Relaxed crystal structures

AgMnCl3 (R-3), relaxed in r2SCAN+U:
{"group": "R-3", "cell": {"a": 6.594, "c": 18.199}, "sites": [["Ag", "6c", 0, 0, 0.1383], ["Mn", "6c", 0, 0, 0.3391], ["Cl", "18f", 0.0094, 0.371, 0.9204]]}

Tl3MnCl5 (P63/mcm), relaxed in r2SCAN+U:
{"group": "P6_3/mcm", "cell": {"a": 9.076, "c": 6.909}, "sites": [["Tl", "6g", 0.5738, 0, 0.25], ["Mn", "2b", 0, 0, 0], ["Cl", "6g", 0.2123, 0, 0.25], ["Cl", "4d", "1/3", "2/3", 0]]}

MnPCl7 (P63), relaxed in r2SCAN+U:
{"group": "P6_3", "cell": {"a": 9.506, "c": 6.413}, "sites": [["Mn", "2a", 0, 0, 0], ["P", "2b", "1/3", "2/3", 0.3595], ["Cl", "2b", "1/3", "2/3", 0.6642], ["Cl", "6c", 0.1476, 0.4632, 0.2637], ["Cl", "6c", 0.2412, 0.1385, 0.25]]}

Ca2MnCl6 (C2/m), relaxed in r2SCAN+U:
{"group": "C2/m", "cell": {"a": 20.334, "b": 3.977, "c": 17.099, "beta": 114.12}, "sites": [["Mn", "4i", 0.8056, 0, 0.5971], ["Ca", "4i", 0.429, 0, 0.8008], ["Ca", "4i", 0.16, 0, -0.0051], ["Cl", "4i", 0.3236, 0, 0.5075], ["Cl", "4i", 0.9384, 0, 0.6967], ["Cl", "4i", 0.2881, 0, 0.6855], ["Cl", "4i", 0.9114, 0, 0.8991], ["Cl", "4i", 0.5757, 0, 0.8946], ["Cl", "4i", 0.7488, 0, 0.0883]]}

CaAg2MnCl6 (P21/m), relaxed in r2SCAN+U:
{"group": "P2_1/m", "cell": {"a": 11.685, "b": 3.922, "c": 11.449, "beta": 110.8}, "sites": [["Mn", "2e", 0.1379, 0.25, 0.1258], ["Ag", "2e", 0.4599, 0.25, 0.1197], ["Ag", "2e", 0.0203, 0.75, 0.36], ["Ca", "2e", 0.6882, 0.75, 0.3807], ["Cl", "2e", 0.9751, 0.75, 0.1118], ["Cl", "2e", 0.2712, 0.75, 0.1211], ["Cl", "2e", 0.6257, 0.75, 0.1298], ["Cl", "2e", 0.1865, 0.25, 0.3585], ["Cl", "2e", 0.5318, 0.25, 0.3714], ["Cl", "2e", 0.862, 0.25, 0.3837]]}
